Relaxed structures: amorphous Fe69P16Co15

A learned potential made each cell by melting and quenching, and DFT then relaxed it at 0 K.

A cell of the glass, with its volume free (Co15Fe67P15), relaxed in r2SCAN:
97
Lattice="10.4673 0 0 0 10.4673 0 0 0 10.4673" pbc="T T T"
Fe 4.592 3.981 0.059
Fe 0.488 6.161 0.061
Fe 6.603 6.267 0.152
Fe 4.901 1.349 0.741
Fe 8.913 2.501 0.713
Fe 8.722 4.944 0.737
P 4.828 7.751 0.747
P 8.67 9.209 1.003
Fe 2.097 0.235 1.144
Fe 2.397 8.093 1.057
P 2.734 2.579 1.186
Fe 6.659 3.381 1.515
Fe 7.274 0.528 1.622
Co 9.986 0.413 1.68
Fe 2.55 5.105 1.735
Fe 9.062 7.116 1.796
Fe 4.819 9.735 1.961
Co 5.173 5.522 2.061
P 0.87 6.793 2.178
Fe 4.455 3.328 2.445
Fe 6.495 7.717 2.436
P 0.019 2.386 2.536
Fe 10.204 4.781 2.843
Fe 7.551 5.563 2.797
Fe 0.588 9 2.776
Fe 3.747 7.292 2.939
Fe 3.526 1.213 2.978
Fe 8.411 3.165 3.083
P 2.858 9.539 3.144
Co 8.589 9.133 3.178
Fe 1.946 3.331 3.297
Fe 6.043 1.518 3.501
P 6.562 9.76 3.491
Fe 1.164 0.673 3.759
Fe 9.244 0.872 3.976
Fe 3.788 4.944 4.037
Co 1.705 6.048 4.013
Fe 9.789 7.062 4.102
Fe 6.172 3.875 4.165
Fe 5.762 6.305 4.431
Fe 4.853 8.774 4.668
Co 4.106 2.73 4.786
Fe 10.346 2.9 4.929
Fe 8.411 4.881 4.993
Fe 1.833 8.749 4.988
P 7.778 2.378 5.134
P 0.149 5.202 5.249
Fe 7.451 7.93 5.195
P 2.06 2.205 5.261
Fe 9.789 9.275 5.297
Fe 3.561 0.224 5.444
Fe 3.442 6.847 5.38
Fe 7.457 10.447 5.423
Fe 2.209 4.403 6.077
Fe 1.101 0.497 6.241
Fe 5.708 1.678 6.197
Fe 4.825 4.438 6.367
Co 9.217 1.359 6.521
Fe 9.265 6.848 6.546
Fe 1.217 6.905 6.464
P 7.092 5.768 6.576
Co 5.34 7.154 6.629
Fe 3.272 8.834 7.038
Fe 5.961 9.418 6.976
Fe 3.418 2.089 7.102
Fe 7.211 3.518 7.059
Fe 9.788 4.09 7.067
Fe 0.533 8.976 7.378
Co 8.53 9.379 7.609
Fe 3.337 6.304 7.682
Fe 1.129 2.606 7.872
Co 7.114 0.847 7.96
Fe 7.187 7.519 8.134
Co 4.57 0.272 8.208
P 10.275 0.482 8.274
Co 3.384 4.099 8.316
Co 1.165 5.352 8.314
Fe 5.379 2.635 8.534
Fe 5.632 5.385 8.517
Fe 2.084 0.101 8.616
Fe 8.551 5.494 8.631
P 10.258 7.276 8.591
Fe 8.906 2.41 8.651
Fe 4.846 7.934 8.866
Fe 2.022 7.863 9.01
Co 3.162 1.919 9.564
P 10.176 3.982 9.633
Fe 7.114 3.857 9.677
Fe 6.58 9.44 9.738
Fe 8.736 0.233 9.86
Co 8.648 7.635 9.989
P 6.951 1.626 10.107
Fe 1.908 4.002 10.113
Fe 3.419 6.115 10.12
Co 3.668 9.618 10.105
Fe 0.626 1.681 10.179
Fe 0.413 9.286 10.326

A cell of the glass, with its volume free (Co15Fe71P17), relaxed in r2SCAN:
103
Lattice="10.6645 0 0 0 10.6645 0 0 0 10.6645" pbc="T T T"
P 9.149 2.392 0.008
Co 3.862 0.361 0.242
Fe 7.363 5.509 0.189
Fe 8.471 9.31 0.178
Fe 1.093 3.051 0.349
Fe 9.611 4.553 0.285
Fe 5.145 6.782 0.378
P 1.176 5.417 0.693
Co 5.886 9.32 0.834
Fe 1.685 0.636 1.149
Fe 7.761 0.839 1.131
Co 5.025 4.171 1.198
Fe 10.072 6.913 1.178
Fe 0.567 9.144 1.209
P 3.288 2.425 1.32
Fe 5.536 1.765 1.408
Fe 7.605 7.531 1.442
Fe 3.235 9.041 1.464
Fe 7.804 3.28 1.665
Fe 3.102 6.647 1.681
P 9.563 10.395 2.027
Fe 10.054 2.019 2.146
Fe 2.512 4.392 2.296
P 6.276 5.69 2.277
Fe 10.632 4.487 2.4
Co 8.427 5.5 2.627
Fe 5.443 7.729 2.737
P 1.439 7.988 2.807
Fe 7.499 9.58 2.779
P 5.14 9.969 2.786
Fe 3.387 0.589 3.007
Co 1.561 2.343 2.956
Fe 0.735 0.058 3.465
Fe 4.073 2.844 3.478
Fe 6.384 3.637 3.487
Fe 9.838 8.692 3.529
Fe 6.161 1.231 3.632
Fe 4.399 5.447 3.669
Fe 8.689 0.808 3.941
Fe 8.958 3.54 3.876
Fe 1.874 6.071 3.913
Fe 3.48 8.331 3.947
Fe 7.719 7.492 4.099
Fe 9.85 5.954 4.435
Fe 0.729 3.995 4.534
Co 5.955 9.419 4.806
Co 10.434 1.936 4.98
P 2.46 10.135 4.963
Fe 2.296 1.825 5.125
Fe 7.416 5.24 5.137
Co 5.455 7.156 5.093
Fe 1.227 8.141 5.093
Fe 2.926 4.319 5.392
Fe 8.186 9.604 5.434
Co 7.575 2.697 5.547
Fe 5.1 2.905 5.645
Fe 4.411 0.489 5.823
P 6.707 0.722 5.753
P 9.679 7.9 5.781
Fe 10.617 10.081 5.815
P 5.058 5.247 5.957
Co 3.186 6.703 5.959
Fe 0.743 5.893 6.3
Fe 9.526 3.991 6.404
Fe 7.022 7.733 6.719
Fe 4.535 8.785 6.676
Fe 8.936 0.939 6.78
P 0.756 1.417 6.933
Co 1.226 3.585 6.901
Fe 8.996 6.232 7.107
Co 2.131 10.213 7.148
Fe 3.252 2.05 7.336
Co 6.637 4.434 7.251
Fe 6.493 10.027 7.605
Fe 4.04 4.241 7.692
Fe 0.562 7.915 7.744
Fe 5.848 1.918 7.826
P 8.015 2.734 7.836
Fe 8.863 8.986 7.84
Fe 4.86 6.712 8.032
P 2.839 8.195 8.091
Fe 2.368 5.904 8.168
Fe 10.634 10.563 8.344
Fe 4.085 0.067 8.434
P 7.132 6.232 8.575
Fe 10.345 2.631 8.755
Co 8.541 4.547 8.85
Fe 0.171 5.184 8.781
P 2.139 3.55 8.916
Fe 8.296 0.628 9.126
Co 1.903 1.28 9.255
Fe 5.558 4.681 9.468
Fe 6.763 8.327 9.478
Fe 9.105 6.969 9.648
Fe 4.28 2.449 9.749
Fe 4.366 8.71 9.712
P 10.454 8.792 9.804
Fe 2 9.683 9.767
Fe 6.044 0.323 9.917
Fe 6.873 2.765 10.075
Fe 1.665 7.315 10.203
Fe 3.227 5.033 10.293
Fe 10.337 0.505 10.622

A cell of the glass, with its volume free (Co15Fe67P15), relaxed in r2SCAN:
97
Lattice="10.457 0 0 0 10.457 0 0 0 10.457" pbc="T T T"
P 3.653 0.7 0.04
Fe 9.144 7.576 0.334
Co 8.909 5.095 0.436
Fe 1.56 0.094 0.495
Fe 6.887 6.697 0.656
Co 5.612 0.014 0.812
Fe 6.591 2.483 0.756
Fe 0.712 3.728 0.869
Co 2.728 7.078 0.953
Co 5.179 8.214 1.208
Fe 9.646 10.128 1.151
Fe 8.861 2.444 1.408
P 4.558 3.684 1.464
Fe 7.517 8.93 1.622
Fe 2.643 2.239 1.725
P 1.153 8.692 1.722
P 0.46 1.639 1.757
Fe 0.362 6.424 1.918
Fe 4.676 5.883 2.008
Fe 3.346 9.842 2.035
Fe 7.08 4.746 2.109
Co 7.336 0.741 2.358
Fe 4.958 1.654 2.441
Fe 2.188 4.953 2.595
Fe 8.544 6.66 2.611
Fe 9.642 4.305 2.78
P 4.175 7.954 3.069
Fe 9.815 8.554 3.098
Fe 9.412 1.108 3.436
Fe 1.135 10.387 3.401
Fe 7.253 2.801 3.51
Fe 2.046 7.498 3.465
Fe 5.546 9.881 3.52
Co 3.796 3.55 3.677
Fe 6.393 7.246 3.663
Fe 1.185 2.998 3.792
P 7.889 9.534 3.834
Fe 3.296 0.836 4.07
P 5.822 4.704 4.202
Fe 7.977 5.236 4.443
Fe 0.071 5.886 4.459
Fe 4.125 6.19 4.459
P 0.598 8.395 4.939
Co 5.366 2.175 4.956
Fe 9.212 3.278 4.978
Fe 7.792 1.131 5.19
Fe 2.259 4.97 5.184
Fe 8.679 7.476 5.159
Fe 4.304 8.488 5.308
Fe 0.244 1.434 5.442
Co 9.465 9.785 5.395
Fe 6.764 8.902 5.722
Fe 2.711 2.392 5.777
Fe 1.885 10.148 5.93
Fe 4.45 4.322 5.976
Co 2.1 7.324 6.028
Fe 4.593 0.231 6.131
Co 6.397 6.354 6.143
Co 0.593 3.762 6.278
Fe 6.937 3.772 6.281
Fe 9.07 5.379 6.634
P 6.45 1.524 6.885
P 0.882 5.82 7.043
Fe 4.141 6.554 7.066
Fe 0.013 8.174 7.209
P 9.896 0.25 7.363
Fe 4.451 2.444 7.445
Fe 9.001 2.617 7.41
P 3.033 8.76 7.447
Fe 1.133 1.821 7.6
Fe 8.084 7.675 7.644
Fe 5.337 8.718 7.698
Fe 7.661 10.286 7.689
Fe 2.649 4.163 7.801
Co 3.294 0.532 8.143
Fe 5.143 4.69 8.233
P 6.253 6.707 8.463
Fe 7.775 5.027 8.645
Fe 1.214 9.994 8.635
Fe 6.707 2.762 8.713
Fe 2.303 6.551 8.685
Fe 0.233 4.065 8.791
Co 9.939 6.49 8.77
Fe 5.631 0.536 8.922
Fe 9.318 9.333 9.191
Fe 10.181 1.425 9.715
Fe 2.032 2.265 9.698
Fe 6.662 8.784 9.745
Fe 3.684 8.958 9.743
Fe 4.417 2.713 9.808
P 8.626 3.142 9.77
Fe 4.532 6.722 9.884
Fe 0.956 8.137 10.054
Co 7.802 0.567 10.262
Fe 3.001 4.669 10.399
Co 5.942 4.686 10.406
P 0.887 5.784 10.363

A cell of the glass, with its volume free (Co15Fe71P17), relaxed in r2SCAN:
103
Lattice="10.6593 0 0 0 10.6593 0 0 0 10.6593" pbc="T T T"
Co 9.77 2.244 0.142
P 5.495 4.681 0.128
Fe 7.82 5.766 0.056
Fe 1.685 7.656 0.335
Fe 3.394 3.397 0.54
Fe 7.372 3.346 0.584
Fe 10.067 8.7 0.555
Co 1.628 5.232 0.651
P 7.766 8.506 0.765
Co 9.747 4.553 0.886
Fe 3.79 6.165 0.864
Fe 5.946 7.198 1.214
P 1.044 3.178 1.335
Co 3.939 8.571 1.26
Fe 1.874 9.909 1.389
Fe 5.231 1.901 1.492
P 0.066 6.616 1.497
Fe 6.192 10.107 1.505
Fe 10.409 0.422 1.568
Co 2.644 1.51 1.856
Fe 8.055 1.527 1.955
Fe 8.638 6.906 2.094
Co 5.443 4.695 2.317
P 4.118 10.597 2.255
Fe 8.449 9.697 2.605
Fe 2.033 7.104 2.694
Fe 8.297 4.58 2.878
Fe 2.909 4.788 2.872
Fe 0.101 8.599 2.875
Fe 10.236 2.707 3.003
Fe 0.415 4.912 2.956
P 6.539 2.966 3.061
Fe 4.483 6.833 3.328
P 6.828 6.485 3.388
Fe 4.289 2.734 3.496
Fe 6.262 0.698 3.609
Fe 5.365 9.05 3.579
Co 2.824 9.154 3.598
Fe 1.089 0.277 3.719
Co 1.934 2.661 3.683
P 9.379 0.814 3.753
Fe 8.675 7.826 4.368
Fe 8.177 2.555 4.51
Fe 3.962 0.501 4.578
Fe 10.485 6.347 4.731
P 7.364 9.6 4.676
Fe 6.378 4.689 4.757
P 9.661 4.177 4.917
Fe 3.963 4.563 5.027
Fe 2.8 6.651 4.97
Fe 1.063 8.406 5.141
Fe 9.845 9.828 5.124
Fe 1.337 4.366 5.174
Fe 5.753 2.327 5.382
Fe 6.193 7.538 5.363
Fe 0.044 1.613 5.717
Fe 3.98 8.736 5.674
Fe 8.243 5.937 5.809
Fe 2.931 2.33 5.879
Fe 2.053 10.504 5.888
Fe 5.81 10.304 6.134
Fe 8.192 0.93 6.304
P 1.313 6.422 6.554
Fe 8.262 3.545 6.84
Fe 8.074 8.921 6.766
P 6.2 5.804 7.036
Fe 10 7.455 7.033
Fe 4.848 3.87 7.157
Fe 2.525 4.693 7.241
P 1.214 2.895 7.3
Fe 10.382 4.807 7.259
Fe 3.984 6.632 7.28
Fe 10.599 10.01 7.344
Co 4.367 1.184 7.356
Fe 2.085 8.471 7.419
P 6.402 2.198 7.511
Fe 5.942 8.159 7.737
Co 4.06 9.646 8.027
Fe 1.963 0.703 8.07
Fe 10.102 1.901 8.235
Co 8.183 6.142 8.189
P 8.682 10.639 8.406
Fe 6.346 0.022 8.473
Fe 3.061 2.723 8.724
Fe 6.68 4.298 8.817
Fe 1.758 6.454 8.895
P 0.231 8.343 9.037
Co 7.853 1.961 9.119
Fe 8.233 8.352 9.126
Fe 9.091 4.045 9.263
Fe 3.737 5.021 9.293
Fe 5.236 2.554 9.545
Fe 0.96 3.902 9.492
Co 5.853 6.511 9.505
Fe 3.876 7.834 9.589
Fe 2.056 9.532 9.663
Fe 10.561 10.617 9.746
Fe 10.106 6.305 9.815
Co 5.896 9.027 10.071
Fe 3.994 0.359 10.228
Fe 1.616 1.463 10.391
P 6.493 1.043 10.621
Co 8.284 10.537 10.626
